Relaxed point defects in SrGa2S4 (Fddd)

Each is one defect in a periodic cell, named by the atoms that it adds and removes. Nearby atoms may have rearranged, and its site needn't be the most stable one. Unless it was free, the lattice is the bulk crystal's, which may come from another functional.

Sr in place of one Ga atom (Ga15S32Sr9, charge -1), loosely relaxed in r2SCAN+rVV10:
56
Lattice="10.2441 0 -6.1013 10.2441 0 6.1013 0 -10.4119 -6.1013" pbc="T T T"
S 10.26 -6.978 -9.119
Ga 15.114 -10.397 -7.604
Ga 10.491 -5.272 -7.588
Sr 7.671 -7.828 -7.531
Sr 10.935 -10.385 -7.398
S 17.044 -10.391 -6.298
S 8.64 -5.163 -6.235
S 10.262 -1.751 -6.208
S 13.487 -10.375 -6.117
S 15.365 -6.96 -6.121
S 5.143 -6.891 -6.077
S 12.198 -5.289 -6.14
S 9.892 -8.478 -5.681
Ga 16.482 -5.259 -5.058
Sr 2.585 -7.793 -4.687
Sr 12.828 -2.66 -4.675
Ga 10.13 -0.009 -4.719
Sr 12.763 -7.857 -4.58
Ga 5.386 -5.158 -4.582
Ga 16.559 -10.406 -4.129
Ga 9.16 -5.175 -4.054
S 12.121 -0.02 -3.696
S 3.528 -5.16 -3.229
S 8.453 -0.02 -3.154
S 5.115 -8.705 -3.081
S 15.457 -8.677 -3.103
S 7.067 -5.164 -3.093
S 5.219 -1.737 -3.136
S 12.213 -10.393 -3.032
S 13.439 -5.224 -2.975
S 10.27 -3.413 -3.033
S 15.342 -1.708 -3.04
S 10.273 -6.84 -2.948
S 16.979 -5.234 -2.87
S 8.572 -10.401 -2.773
Ga 4.118 -0.008 -2.116
Ga 11.373 -5.127 -1.962
Ga 10.516 -10.407 -1.564
Sr 7.679 -7.782 -1.563
Sr 17.928 -2.599 -1.553
Ga 15.128 -5.194 -1.51
Sr 7.687 -2.628 -1.439
Ga 4.024 -5.238 -1.047
S 10.245 -8.663 -0.083
S 5.139 -3.525 0.013
S 15.362 -3.472 -0.02
S 3.562 -0.027 0.013
S 6.98 -0.034 0.035
S 8.324 -5.281 0.094
S 11.855 -5.135 0.222
S 9.929 -1.933 0.408
Ga 9.002 -0.01 1.147
Sr 12.774 -2.502 1.498
Ga 5.309 -0.017 1.514
Ga 10 -5.211 1.593
S 10.28 -3.558 3.146

Ga in place of one S atom (Ga17S31Sr8, charge +1), relaxed in r2SCAN+rVV10:
56
Lattice="10.2441 0 -6.1013 10.2441 0 6.1013 0 -10.4119 -6.1013" pbc="T T T"
S 10.301 -6.99 -9.199
Ga 4.008 -10.393 -8.092
Ga 10.533 -5.275 -7.669
Ga 15.093 -10.406 -7.611
Sr 7.747 -7.864 -7.642
S 10.253 -1.791 -6.423
S 16.97 -10.39 -6.27
S 8.683 -5.197 -6.298
S 12.227 -5.303 -6.201
S 6.973 -10.389 -6.057
S 15.407 -6.953 -6.095
S 5.195 -6.888 -6.093
S 13.501 -10.403 -6.024
S 10.236 -8.697 -5.988
S 3.443 -10.403 -5.905
Ga 16.526 -5.23 -5.065
Ga 9.007 -10.362 -5.014
Sr 12.841 -2.712 -4.856
Ga 10.049 -0.079 -4.95
Sr 2.59 -7.725 -4.703
Ga 5.432 -5.144 -4.614
Ga 5.304 -10.399 -4.546
Sr 12.848 -7.773 -4.542
Ga 9.157 -5.091 -4.127
S 3.586 -5.201 -3.243
S 8.417 -0.036 -3.223
S 12.212 -10.355 -3.068
S 7.114 -5.062 -3.12
S 5.028 -8.691 -3.038
S 15.415 -8.699 -3.002
S 10.284 -6.731 -3.03
S 13.499 -5.163 -3.019
S 10.366 -3.282 -3.039
S 5.141 -1.721 -2.987
S 15.224 -1.698 -3.043
S 8.515 -10.294 -2.85
S 17.02 -5.24 -2.884
Ga 10.964 -0.746 -2.907
Ga 11.465 -5.082 -2.004
Ga 10.472 -10.377 -1.693
Sr 17.894 -2.599 -1.617
Sr 7.668 -7.706 -1.549
Ga 15.171 -5.188 -1.519
Sr 7.701 -2.551 -1.444
Ga 4.078 -5.253 -1.064
Ga 11.363 -0.126 -0.681
S 10.293 -8.668 -0.14
S 8.353 -5.193 0.043
S 5.174 -3.516 -0.016
S 15.379 -3.454 -0.031
S 11.895 -5.121 0.177
S 10.126 -1.788 0.375
Ga 10.024 -5.221 1.533
Sr 12.843 -2.591 1.61
Ga 16.449 -0.029 2.013
S 10.276 -3.559 3.072

Ga in place of one S atom (Ga17S31Sr8, charge +3), loosely relaxed in r2SCAN+rVV10:
56
Lattice="10.2441 0 -6.1013 10.2441 0 6.1013 0 -10.4119 -6.1013" pbc="T T T"
S 8.4 -10.375 -9.222
S 10.311 -6.962 -9.173
Ga 3.997 -10.405 -7.982
Ga 15.119 -10.387 -7.753
Ga 10.59 -5.244 -7.673
Sr 7.745 -7.772 -7.553
S 8.717 -5.162 -6.328
S 12.248 -5.262 -6.176
S 7.102 -10.404 -6.058
S 10.32 -8.727 -6.107
S 15.437 -6.989 -6.124
S 5.194 -6.895 -6.067
S 10.227 -1.513 -5.912
Ga 19.179 -10.12 -5.301
Ga 16.545 -5.286 -5.053
Ga 9.153 -10.404 -5.022
Sr 13.003 -2.791 -4.689
Ga 5.424 -10.403 -4.588
Sr 12.883 -7.793 -4.591
Sr 2.61 -7.7 -4.636
Ga 5.414 -5.137 -4.612
Ga 9.141 -5.132 -4.167
S 3.584 -5.185 -3.23
Ga 10.567 -1.019 -3.185
S 5.149 -8.675 -3.087
S 10.304 -6.775 -3.116
S 7.115 -5.05 -3.148
S 10.315 -3.388 -3.058
S 15.419 -1.708 -3.059
S 12.235 -10.373 -2.981
S 13.515 -5.233 -2.993
S 15.404 -8.708 -2.923
S 17.03 -5.251 -2.875
S 5.103 -1.765 -2.894
S 8.661 -10.375 -2.822
Ga 11.485 -5.19 -1.991
Sr 7.684 -7.616 -1.7
Sr 17.971 -2.659 -1.606
Ga 10.568 -10.293 -1.541
Ga 15.192 -5.199 -1.498
Sr 7.653 -2.663 -1.367
Ga 4.086 -5.268 -1.055
Ga 11.389 -0.082 -0.966
S 10.16 -8.51 -0.116
S 13.502 -0.004 -0.121
S 5.195 -3.555 0.021
S 15.407 -3.447 -0.035
S 16.991 -0.002 -0.025
S 8.372 -5.216 0.064
S 10.25 -1.768 0.111
S 11.899 -5.148 0.182
S 3.473 -0.016 0.305
Ga 10.037 -5.208 1.556
Sr 12.861 -2.599 1.56
Ga 16.318 -0.069 2.141
S 10.325 -3.504 3.072

Ga in place of one S atom (Ga17S31Sr8, charge +5), loosely relaxed in r2SCAN+rVV10:
56
Lattice="10.2441 0 -6.1013 10.2441 0 6.1013 0 -10.4119 -6.1013" pbc="T T T"
S 10.31 -6.993 -9.114
Ga 4.027 -10.309 -7.998
Ga 15.175 -10.38 -7.796
Ga 10.606 -5.252 -7.63
Sr 7.748 -7.732 -7.548
Ga 11.489 -10.4 -6.487
S 8.738 -5.179 -6.25
S 17.041 -10.396 -6.177
S 7.044 -10.358 -6.144
S 15.444 -6.941 -6.107
S 12.243 -5.221 -6.112
S 10.196 -1.702 -6.106
S 10.305 -8.623 -5.997
S 5.194 -6.901 -6.044
S 3.427 -10.386 -5.83
Ga 19.305 -10.181 -5.58
Ga 9.018 -10.342 -5.064
Ga 16.558 -5.26 -5.015
Ga 5.378 -10.349 -4.638
Sr 13.054 -7.742 -4.614
Ga 5.409 -5.154 -4.584
Sr 13 -2.728 -4.628
Sr 2.633 -7.703 -4.543
Ga 9.102 -5.296 -4.087
Ga 9.567 -2.016 -4.07
S 8.568 -0.159 -3.307
S 3.591 -5.18 -3.183
S 12.27 -10.274 -3.069
S 5.144 -8.648 -3.095
S 10.428 -6.95 -3.079
S 7.101 -5.062 -3.095
S 15.452 -1.679 -3.111
S 15.526 -8.683 -2.951
S 13.578 -5.218 -2.972
S 8.631 -10.211 -2.856
S 5.11 -1.708 -2.877
S 17.061 -5.247 -2.845
S 10.22 -3.624 -2.803
Ga 10.545 -9.276 -2.146
Ga 11.676 -5.466 -1.871
Sr 17.967 -2.668 -1.675
Sr 7.567 -7.567 -1.597
Ga 15.247 -5.185 -1.446
Sr 7.587 -2.66 -1.231
Ga 4.069 -5.216 -1.01
S 10.201 -8.415 -0.077
S 15.444 -3.438 0.011
S 13.666 -0.022 -0.027
S 8.382 -5.199 0.101
S 5.17 -3.527 0.099
S 10.254 -1.717 0.168
S 11.914 -5.174 0.268
Ga 10.011 -5.249 1.622
Sr 12.894 -2.643 1.65
Ga 16.363 -0.069 2.098
S 10.326 -3.529 3.096

Ga in place of one S atom (Ga17S31Sr8, charge -1), relaxed in r2SCAN+rVV10:
56
Lattice="10.2441 0 -6.1013 10.2441 0 6.1013 0 -10.4119 -6.1013" pbc="T T T"
Ga 12.069 -9.864 -9.168
S 10.295 -6.975 -9.214
Sr 7.768 -7.952 -7.652
Ga 10.516 -5.286 -7.658
Ga 15.05 -10.285 -7.577
S 16.959 -10.399 -6.283
S 8.664 -5.277 -6.297
S 10.244 -1.836 -6.256
S 12.214 -5.295 -6.188
S 5.254 -6.89 -6.114
S 15.398 -6.95 -6.108
S 10.213 -8.735 -5.994
S 3.502 -10.396 -5.911
Ga 16.501 -5.219 -5.077
Sr 2.664 -7.651 -4.849
Sr 12.75 -2.669 -4.721
Sr 12.802 -7.858 -4.574
Ga 5.439 -5.164 -4.6
Ga 5.337 -10.38 -4.515
Ga 10.252 -0.2 -4.546
Ga 9.166 -5.216 -4.112
S 3.573 -5.177 -3.252
S 8.343 -0.074 -3.169
S 5.257 -8.63 -3.053
S 7.103 -5.157 -3.106
S 10.274 -3.458 -3.113
S 12.173 -10.4 -2.971
S 15.387 -8.693 -3.012
S 10.28 -6.902 -3.022
S 13.473 -5.223 -3.012
S 5.137 -1.733 -3.024
S 15.128 -1.633 -2.989
S 17.01 -5.224 -2.895
S 8.588 -10.405 -2.828
Ga 11.386 -5.158 -2.048
Ga 4.022 -0.005 -2.003
Sr 7.753 -7.802 -1.487
Ga 15.163 -5.196 -1.533
Sr 7.734 -2.558 -1.521
Sr 17.906 -2.593 -1.533
Ga 4.056 -5.246 -1.062
Ga 11.341 -0.169 -0.931
S 10.242 -8.743 -0.005
S 8.334 -5.201 0.044
S 5.135 -3.505 -0.002
S 15.371 -3.476 -0.024
S 11.854 -5.081 0.138
S 7.012 -0.062 0.095
S 13.508 -0.002 0.148
S 10.161 -1.82 0.245
Ga 9.086 -0.015 1.1
Ga 10.013 -5.209 1.53
Sr 12.82 -2.545 1.586
Ga 16.501 -0.013 2.019
S 10.261 -3.554 3.085
Ga 10.471 -0.008 4.602

Ga in place of one S atom (Ga17S31Sr8, charge -3), loosely relaxed in r2SCAN+rVV10:
56
Lattice="10.2441 0 -6.1013 10.2441 0 6.1013 0 -10.4119 -6.1013" pbc="T T T"
S 10.279 -6.914 -9.14
Ga 4.019 -10.401 -8.093
Sr 7.712 -8.005 -7.781
Ga 10.508 -5.219 -7.601
Ga 13.568 -9.857 -6.315
S 8.648 -5.259 -6.253
S 10.13 -8.717 -6.069
S 5.144 -6.936 -6.116
S 12.202 -5.17 -6.135
S 10.315 -1.733 -6.114
S 15.399 -6.895 -6.017
Ga 16.523 -5.148 -5.061
Ga 5.39 -5.25 -4.581
Sr 12.758 -7.709 -4.452
Sr 12.867 -2.562 -4.547
Ga 9.997 -0.043 -4.501
Sr 2.625 -7.924 -4.402
Ga 9.141 -5.222 -4.065
S 5.396 -8.67 -3.267
S 15.614 -1.81 -3.256
S 3.535 -5.235 -3.215
S 8.269 -0.06 -3.19
S 11.849 -0.083 -3.166
S 7.066 -5.205 -3.082
S 10.261 -3.478 -3.075
S 12.159 -10.364 -2.991
S 15.295 -8.665 -2.988
S 5.014 -1.758 -3.012
S 10.242 -6.9 -2.947
S 17.016 -5.215 -2.861
S 13.442 -5.113 -2.945
S 8.648 -10.396 -2.848
Ga 11.356 -5.155 -1.957
Sr 7.683 -2.497 -1.66
Ga 15.234 -0.09 -1.682
Ga 10.509 -10.404 -1.481
Ga 15.165 -5.22 -1.502
Sr 17.966 -2.554 -1.47
Sr 7.673 -7.871 -1.427
Ga 4.045 -5.231 -1.023
Ga 11.438 -0.14 -0.839
S 7.05 -0.044 -0.071
S 17.073 -0.031 -0.133
S 5.148 -3.471 -0.048
S 15.399 -3.513 0.024
S 10.296 -8.711 0.051
S 8.361 -5.2 0.06
S 10.062 -1.844 0.139
S 11.891 -5.193 0.217
S 3.511 -0.012 0.191
Ga 9.063 -0.014 1.035
Ga 5.444 -0.02 1.446
Ga 15.293 -0.03 1.377
Sr 12.793 -2.468 1.471
Ga 10.024 -5.186 1.561
S 10.277 -3.502 3.102

Ga in place of one S atom (Ga17S31Sr8, charge +2, atomic moments summing to 0.6 μB), relaxed in r2SCAN+rVV10:
56
Lattice="10.2441 0 -6.1013 10.2441 0 6.1013 0 -10.4119 -6.1013" pbc="T T T"
Ga 9.078 -10.365 -11.4
S 10.308 -6.979 -9.177
Ga 3.988 -10.406 -8.018
Ga 15.108 -10.399 -7.696
Ga 10.563 -5.259 -7.665
Sr 7.757 -7.798 -7.57
S 8.71 -5.178 -6.302
S 10.165 -1.7 -6.257
S 12.245 -5.283 -6.19
S 7.044 -10.405 -6.073
S 13.542 -10.392 -6.106
S 17.023 -10.389 -6.137
S 15.433 -6.973 -6.113
S 5.197 -6.893 -6.069
S 10.272 -8.677 -5.993
Ga 16.541 -5.263 -5.058
Ga 9.081 -10.378 -5.018
Sr 12.891 -2.755 -4.764
Sr 2.593 -7.721 -4.656
Ga 5.375 -10.407 -4.576
Sr 12.875 -7.765 -4.552
Ga 5.438 -5.142 -4.606
Ga 9.181 -5.096 -4.134
S 3.597 -5.192 -3.234
S 5.119 -8.689 -3.061
S 10.305 -6.763 -3.067
S 7.13 -5.06 -3.133
Ga 10.85 -0.757 -3.137
S 8.441 -0.02 -3.141
S 12.231 -10.37 -3.038
S 13.511 -5.187 -2.998
S 10.341 -3.329 -3.039
S 15.339 -1.706 -3.049
S 15.404 -8.694 -2.921
S 17.025 -5.269 -2.877
S 5.127 -1.744 -2.918
S 8.575 -10.335 -2.846
Ga 11.462 -5.119 -2.004
Sr 17.939 -2.667 -1.66
Ga 10.521 -10.364 -1.641
Sr 7.701 -7.645 -1.635
Ga 15.182 -5.196 -1.501
Sr 7.711 -2.627 -1.403
Ga 4.092 -5.257 -1.055
Ga 11.382 -0.043 -0.815
S 10.193 -8.647 -0.105
S 5.192 -3.534 0.015
S 15.415 -3.451 -0.029
S 8.372 -5.207 0.063
S 11.905 -5.151 0.176
S 10.218 -1.755 0.238
S 3.448 -0.01 0.267
Ga 10.047 -5.224 1.545
Sr 12.866 -2.599 1.566
Ga 16.362 -0.032 2.128
S 10.317 -3.535 3.065

Ga in place of one S atom (Ga17S31Sr8, charge +4, atomic moments summing to 0.6 μB), loosely relaxed in r2SCAN+rVV10:
56
Lattice="10.2441 0 -6.1013 10.2441 0 6.1013 0 -10.4119 -6.1013" pbc="T T T"
S 10.325 -6.977 -9.132
Ga 4.031 -10.313 -7.996
Ga 15.233 -10.373 -7.743
Sr 7.757 -7.76 -7.592
Ga 10.607 -5.247 -7.635
Ga 11.489 -10.399 -6.526
S 17.071 -10.349 -6.151
S 8.751 -5.213 -6.242
S 7.038 -10.371 -6.124
S 13.655 -10.407 -6.129
S 15.456 -6.913 -6.082
S 12.256 -5.237 -6.128
S 10.134 -1.744 -6.09
S 10.309 -8.622 -6.012
S 5.223 -6.88 -6.048
S 3.429 -10.373 -5.824
Ga 19.423 -10.243 -5.422
Ga 9.029 -10.336 -5.072
Ga 16.558 -5.21 -5.009
Ga 5.37 -10.357 -4.61
Sr 2.667 -7.672 -4.561
Sr 13.055 -7.722 -4.568
Ga 5.473 -5.151 -4.578
Sr 12.859 -2.699 -4.639
Ga 8.751 -2.447 -4.399
Ga 9.219 -5.353 -4.077
Ga 16.461 -10.409 -3.941
S 8.508 -0.186 -3.261
S 3.648 -5.163 -3.181
S 12.274 -10.3 -3.061
S 5.165 -8.645 -3.075
S 7.178 -5.102 -3.098
S 15.421 -1.674 -3.085
S 10.448 -7.001 -3.009
S 10.338 -3.59 -2.994
S 8.627 -10.21 -2.871
S 15.487 -8.644 -2.921
S 13.552 -5.168 -2.949
S 5.138 -1.673 -2.89
S 17.061 -5.232 -2.838
Ga 10.549 -9.346 -2.098
Ga 11.569 -5.31 -1.902
Sr 17.994 -2.629 -1.724
Sr 7.598 -7.592 -1.537
Ga 15.235 -5.159 -1.448
Sr 7.641 -2.654 -1.277
Ga 4.093 -5.189 -0.997
S 10.234 -8.459 -0.038
S 15.499 -3.425 0.028
S 8.392 -5.177 0.109
S 5.167 -3.484 0.108
S 10.267 -1.716 0.165
S 11.93 -5.155 0.255
Ga 10.048 -5.221 1.607
Sr 12.931 -2.631 1.64
S 10.353 -3.518 3.097

Ga in place of one S atom (Ga17S31Sr8, charge -2, atomic moments summing to 0.4 μB), relaxed in r2SCAN+rVV10:
56
Lattice="10.2441 0 -6.1013 10.2441 0 6.1013 0 -10.4119 -6.1013" pbc="T T T"
S 10.269 -6.92 -9.154
Ga 15.273 -10.397 -7.799
Sr 7.707 -7.971 -7.771
Ga 10.486 -5.226 -7.614
S 8.632 -5.251 -6.264
Ga 13.606 -10.364 -6.183
S 17.095 -10.392 -6.237
S 10.156 -8.658 -6.059
S 5.142 -6.926 -6.117
S 15.371 -6.929 -6.077
S 12.184 -5.206 -6.147
S 10.311 -1.721 -6.088
Ga 9.101 -10.411 -5.055
Ga 16.488 -5.183 -5.066
Ga 15.449 -10.389 -4.622
Ga 5.389 -5.225 -4.597
Sr 2.61 -7.886 -4.501
Sr 12.762 -7.792 -4.509
Sr 12.863 -2.574 -4.523
Ga 9.99 -0.02 -4.491
Ga 9.137 -5.216 -4.079
S 5.366 -8.639 -3.251
S 3.531 -5.239 -3.224
S 15.594 -1.765 -3.219
S 8.266 -0.031 -3.174
S 11.863 -0.033 -3.152
S 7.061 -5.18 -3.096
S 10.262 -3.481 -3.076
S 12.16 -10.391 -2.974
S 15.288 -8.659 -2.978
S 10.248 -6.91 -2.986
S 13.432 -5.174 -2.974
S 5.055 -1.731 -3.016
S 16.988 -5.224 -2.874
S 8.656 -10.391 -2.849
Ga 11.353 -5.173 -1.98
Ga 4.008 0 -1.977
Sr 7.705 -2.486 -1.649
Ga 10.506 -10.404 -1.464
Sr 7.705 -7.828 -1.459
Ga 15.138 -5.215 -1.512
Sr 17.951 -2.549 -1.458
Ga 4.022 -5.222 -1.033
Ga 11.405 -0.011 -0.879
S 5.135 -3.489 -0.037
S 15.364 -3.499 0.004
S 7.083 -0.021 -0.043
S 10.294 -8.703 0.052
S 8.324 -5.175 0.056
S 10.155 -1.766 0.078
S 11.86 -5.198 0.204
S 3.524 -0.021 0.204
Ga 5.455 -0.006 1.455
Ga 9.995 -5.2 1.551
Sr 12.771 -2.569 1.587
S 10.243 -3.506 3.092

Ga in place of one Sr atom (Ga17S32Sr7, charge +1), relaxed in r2SCAN+rVV10:
56
Lattice="10.2441 0 -6.1013 10.2441 0 6.1013 0 -10.4119 -6.1013" pbc="T T T"
S 10.21 -6.987 -9.191
Ga 4.083 -10.149 -8.183
Sr 7.644 -7.833 -7.677
Ga 10.541 -5.407 -7.577
S 8.663 -5.25 -6.265
S 10.423 -1.623 -6.272
S 13.472 -10.371 -6.154
S 10.237 -8.757 -6.137
S 5.138 -6.921 -6.083
S 3.512 -10.379 -6.013
S 15.484 -7.05 -6.03
S 12.197 -5.796 -5.999
Ga 16.499 -5.259 -5.046
Ga 5.353 -10.398 -4.602
Sr 2.577 -7.812 -4.583
Ga 11.631 -7.795 -4.582
Ga 5.349 -5.219 -4.568
Sr 12.862 -2.661 -4.595
Ga 10.029 -0.026 -4.646
Ga 16.507 -10.366 -4.118
Ga 9.082 -5.099 -4.089
S 11.878 -0.043 -3.259
S 12.203 -9.801 -3.162
S 3.508 -5.24 -3.156
S 8.356 -0.099 -3.152
S 5.139 -8.701 -3.083
S 15.501 -8.569 -3.136
S 7.047 -5.186 -3.081
S 10.263 -3.449 -3.071
S 15.384 -1.713 -3.095
S 10.228 -6.857 -3.027
S 13.465 -5.26 -3.011
S 5.038 -1.593 -3.049
S 8.668 -10.362 -2.898
S 16.993 -5.18 -2.856
Ga 11.466 -5.095 -2.002
Ga 10.546 -10.203 -1.586
Ga 15.128 -0.008 -1.565
Sr 7.637 -7.788 -1.482
Ga 15.126 -5.205 -1.503
Sr 7.608 -2.603 -1.529
Sr 17.991 -2.602 -1.536
Ga 11.473 -0.111 -1.06
Ga 4.083 -5.463 -0.99
S 16.995 -0.031 -0.21
S 10.207 -8.63 0.035
S 5.04 -3.613 -0.017
S 15.379 -3.496 0.023
S 10.264 -1.753 0.01
S 7.054 -0.018 0.015
S 8.351 -5.116 0.091
S 11.874 -5.167 0.195
Ga 9.087 -0.1 1.028
Sr 12.862 -2.549 1.526
Ga 10.026 -5.187 1.582
S 10.416 -3.583 3.202

Ga in place of one Sr atom (Ga17S32Sr7, charge -1), relaxed in r2SCAN+rVV10:
56
Lattice="10.2441 0 -6.1013 10.2441 0 6.1013 0 -10.4119 -6.1013" pbc="T T T"
Ga 9.997 -10.397 -10.693
S 8.307 -10.395 -9.222
S 10.218 -6.887 -9.174
Ga 10.478 -5.172 -7.659
Ga 15.092 -10.361 -7.64
Sr 7.664 -7.82 -7.631
S 16.957 -10.357 -6.284
S 8.629 -5.205 -6.277
S 13.429 -10.34 -6.155
S 12.163 -5.212 -6.171
S 10.228 -8.673 -6.126
S 5.118 -6.881 -6.083
S 15.357 -6.909 -6.116
S 10.242 -1.688 -6.119
S 7.042 -10.403 -6.046
Ga 9.127 -10.393 -5.065
Ga 16.464 -5.19 -5.071
Ga 5.353 -10.403 -4.572
Sr 2.548 -7.773 -4.579
Sr 12.79 -7.796 -4.579
Ga 5.324 -5.124 -4.595
Sr 12.79 -2.627 -4.579
Ga 16.458 -10.404 -4.09
Ga 9.108 -5.188 -4.089
S 3.49 -5.168 -3.231
S 11.838 -0.007 -3.215
S 5.12 -8.67 -3.086
S 7.029 -5.154 -3.116
S 10.227 -3.469 -3.065
S 5.14 -1.718 -3.075
S 12.16 -10.368 -3.005
S 15.347 -8.683 -3.037
S 10.223 -6.906 -3.044
S 13.419 -5.214 -2.992
S 15.337 -1.684 -3.037
S 8.625 -10.354 -2.874
S 16.95 -5.207 -2.884
Ga 11.339 -5.189 -1.998
Ga 3.992 -0.029 -2.043
Ga 10.492 -10.373 -1.521
Sr 7.668 -7.743 -1.53
Ga 15.102 -5.171 -1.501
Sr 7.67 -2.565 -1.529
Sr 17.91 -2.586 -1.529
Ga 4 -5.192 -1.063
Ga 11.352 -0.014 -1.011
S 10.227 -8.671 0.016
S 5.106 -3.47 0.007
S 15.36 -3.448 -0.033
S 10.208 -1.709 0.026
S 8.304 -5.158 0.061
S 11.844 -5.168 0.172
S 3.504 -0.007 0.162
Ga 10.01 -5.138 1.537
Ga 12.753 -2.503 1.526
S 10.215 -3.452 3.069

Ga in place of one Sr atom (Ga17S32Sr7, charge +2, atomic moments summing to 0.7 μB), relaxed in r2SCAN+rVV10:
56
Lattice="10.2441 0 -6.1013 10.2441 0 6.1013 0 -10.4119 -6.1013" pbc="T T T"
S 10.205 -6.994 -9.184
Ga 4.025 -10.097 -8.251
Sr 7.659 -7.799 -7.66
Ga 10.536 -5.412 -7.575
S 10.427 -1.618 -6.277
S 13.48 -10.367 -6.171
S 10.227 -8.761 -6.161
S 8.672 -5.247 -6.244
S 3.524 -10.326 -6.067
S 5.138 -6.916 -6.075
S 12.177 -5.819 -5.962
S 15.534 -7.066 -5.879
Ga 16.537 -5.192 -4.971
Ga 10.033 -0.014 -4.657
Ga 5.357 -10.384 -4.633
Sr 2.567 -7.81 -4.583
Ga 11.575 -7.807 -4.582
Sr 12.852 -2.656 -4.593
Ga 5.354 -5.235 -4.534
Ga 9.078 -5.101 -4.068
S 15.535 -8.551 -3.289
S 11.878 -0.039 -3.272
S 12.178 -9.797 -3.204
S 8.346 -0.081 -3.17
S 5.138 -8.703 -3.09
S 3.522 -5.292 -3.099
S 10.268 -3.45 -3.062
S 15.387 -1.719 -3.149
S 10.225 -6.855 -3.004
S 13.478 -5.255 -2.992
S 7.046 -5.193 -3.047
S 5.038 -1.543 -3.039
S 8.672 -10.371 -2.922
S 16.995 -5.158 -2.795
Ga 11.473 -5.091 -1.989
Ga 10.537 -10.206 -1.591
Ga 15.109 -0.035 -1.606
Sr 7.659 -7.82 -1.508
Ga 15.108 -5.173 -1.458
Sr 7.631 -2.602 -1.531
Sr 18.015 -2.603 -1.532
Ga 11.476 -0.114 -1.072
Ga 4.023 -5.52 -0.915
S 16.997 -0.048 -0.271
S 10.206 -8.625 0.02
S 5.036 -3.662 -0.026
S 10.268 -1.756 -0.002
S 7.048 -0.01 -0.019
S 8.345 -5.126 0.108
S 15.384 -3.488 0.084
S 11.875 -5.167 0.209
Ga 9.079 -0.104 1.003
Sr 12.851 -2.548 1.531
Ga 10.031 -5.192 1.594
Ga 16.54 -0.013 1.905
S 10.426 -3.588 3.213
